Relaxed surfaces of Ho2Ni2Al (Immm)

Miller indices refer to the conventional cell with roughly a = 4.2 Å, b = 5.3 Å, c = 8.2 Å. A slab's termination, or an adsorbate's site, needn't be the most stable one. Unless it was free, the lattice is the bulk crystal's, which may come from another functional.

A (001) slab (2 Al, 4 Ho and 4 Ni atoms), relaxed in r2SCAN:
10
Lattice="4.1479 0 0 0 5.3377 0 0 0 22.7674" pbc="T T F"
Ho 0 0 7.85
Ni 2.074 1.28 9.239
Ni 2.074 4.058 9.239
Al 0 2.669 9.311
Ho 0 0 11.043
Ho 2.074 2.669 11.725
Al 2.074 0 13.456
Ni 0 1.389 13.528
Ni 0 3.949 13.528
Ho 2.074 2.669 14.918

A (001) slab with N added as an adsorbate (4 Al, 8 Ho, 1 N and 8 Ni atoms), relaxed in r2SCAN with the first 10 atoms held:
21
Lattice="4.1479 5.3377 0 -4.1479 5.3377 0 0 0 22.7674" pbc="T T F"
Ho 0 0 6.6
Ho 0 5.338 6.6
Ni -2.074 4.058 7.989
Ni 2.074 4.058 7.989
Ni -2.074 6.618 7.989
Ni 2.074 6.618 7.989
Al 0 2.669 8.061
Al 0 8.007 8.061
Ho 0 0 9.793
Ho 0 5.338 9.793
Ho -2.062 2.669 10.512
Ho 2.062 2.669 10.513
Al -2.074 5.337 12.24
Al 2.073 5.337 12.24
Ni 0 6.747 12.182
Ni 0 9.266 12.182
Ni 0 1.168 12.399
Ni 0 4.168 12.398
N -0.001 2.668 13.495
Ho -2.019 8.006 13.827
Ho 2.016 8.006 13.826

A (001) slab with N added as an adsorbate (4 Al, 8 Ho, 1 N and 8 Ni atoms), relaxed in r2SCAN with the first 10 atoms held:
21
Lattice="4.1479 5.3377 0 -4.1479 5.3377 0 0 0 22.7674" pbc="T T F"
Ho 0 0 6.6
Ho 0 5.338 6.6
Ni -2.074 4.058 7.989
Ni 2.074 4.058 7.989
Ni -2.074 6.618 7.989
Ni 2.074 6.618 7.989
Al 0 2.669 8.061
Al 0 8.007 8.061
Ho 0 0 9.793
Ho 0 5.338 9.793
Ho -2.074 2.703 10.593
Ho -2.074 7.974 10.592
Al 2.074 5.337 12.088
Ni 0.104 1.437 12.154
Ni -0.104 3.904 12.154
Ni -0.104 6.775 12.154
Ni 0.104 9.241 12.154
Al -2.074 5.338 12.387
Ho 2.074 3.184 13.932
Ho 2.074 7.489 13.932
N 2.074 5.337 13.955
